Relaxed point defects in MgCdGe2As4 (I-4)

Each is one defect in a periodic cell, named by the atoms that it adds and removes. Nearby atoms may have rearranged, and its site needn't be the most stable one. Unless it was free, the lattice is the bulk crystal's, which may come from another functional.

One Ge vacancy (As24Cd6Ge11Mg6, charge +1, atomic moments summing to 0.5 μB), loosely relaxed in r2SCAN+rVV10:
47
Lattice="2.9747 -8.9241 -5.571 2.9747 8.9241 -5.571 8.9241 -2.9747 5.571" pbc="T T T"
Cd 5.924 -3.057 -8.4
Cd 5.935 2.944 -8.354
Ge 8.889 -0.019 -8.349
As 7.392 -1.372 -6.992
As 4.43 -4.628 -6.937
As 4.467 1.285 -6.896
Ge 5.954 -5.947 -5.588
Mg 8.86 -2.939 -5.549
As 6.107 0.091 -5.487
As 4.657 -1.492 -4.265
As 4.622 -7.459 -4.209
As 7.288 -4.47 -4.19
As 13.266 -4.457 -4.211
As 10.628 -1.568 -4.222
As 4.683 4.398 -4.218
Ge 5.944 -2.992 -2.813
Ge 11.933 -3.043 -2.75
Cd 3.02 0.018 -2.832
Ge 6.075 2.958 -2.805
Cd 8.869 -6 -2.744
Cd 8.898 5.99 -2.729
Cd 9.138 -0.149 -2.629
As 10.429 -10.223 -1.363
As 4.439 -4.296 -1.364
As 10.379 -4.314 -1.371
As 1.489 -1.6 -1.4
As 7.356 -1.603 -1.39
As 4.505 1.671 -1.428
As 10.424 1.717 -1.386
As 7.341 -7.622 -1.29
As 7.404 4.36 -1.322
Ge 8.938 -8.908 0.02
Mg 5.984 -5.86 0.009
Mg 11.885 -5.931 -0.026
Ge 2.951 -2.937 0.004
Ge 8.904 -2.93 -0.02
Mg 5.894 0.046 0
Mg 11.899 0.026 -0.011
Ge 8.889 3.01 0.027
As 10.269 -7.406 1.392
As 7.584 -4.417 1.409
As 4.304 -1.455 1.391
As 10.252 -1.448 1.36
As 7.569 1.472 1.381
Ge 8.946 -5.907 2.764
Ge 8.916 0.006 2.773
Mg 8.926 -2.954 5.552
